Relaxed crystal structures

KCrVF6 (Pmmm), relaxed in r2SCAN+U:
{"group": "Pmmm", "cell": {"a": 5.591, "b": 5.669, "c": 4.013}, "sites": [["Cr", "1a", 0, 0, 0], ["V", "1f", 0.5, 0.5, 0], ["K", "1d", 0.5, 0, 0.5], ["F", "1c", 0, 0, 0.5], ["F", "1h", 0.5, 0.5, 0.5], ["F", "4y", 0.2528, 0.2325, 0]]}

KNiCrF6 (P4mm), relaxed in r2SCAN+U:
{"group": "P4mm", "cell": {"a": 3.898, "c": 8.093}, "sites": [["Ni", "1a", 0, 0, 0], ["Cr", "1a", 0, 0, 0.5283], ["K", "1b", 0.5, 0.5, 0.2443], ["F", "1a", 0, 0, 0.2912], ["F", "1a", 0, 0, 0.7552], ["F", "2c", 0.5, 0, 0.029], ["F", "2c", 0.5, 0, 0.5152]]}

RbPdCrF6 (Pmmm), relaxed in r2SCAN+U:
{"group": "Pmmm", "cell": {"a": 5.797, "b": 5.821, "c": 4.102}, "sites": [["Cr", "1a", 0, 0, 0], ["Pd", "1f", 0.5, 0.5, 0], ["Rb", "1d", 0.5, 0, 0.5], ["F", "1c", 0, 0, 0.5], ["F", "1h", 0.5, 0.5, 0.5], ["F", "4y", 0.2384, 0.2252, 0]]}

KPdCrF6 (Pmmm), relaxed in r2SCAN+U:
{"group": "Pmmm", "cell": {"a": 5.686, "b": 5.862, "c": 4.072}, "sites": [["Cr", "1a", 0, 0, 0], ["Pd", "1f", 0.5, 0.5, 0], ["K", "1d", 0.5, 0, 0.5], ["F", "1c", 0, 0, 0.5], ["F", "1h", 0.5, 0.5, 0.5], ["F", "4y", 0.2453, 0.2197, 0]]}
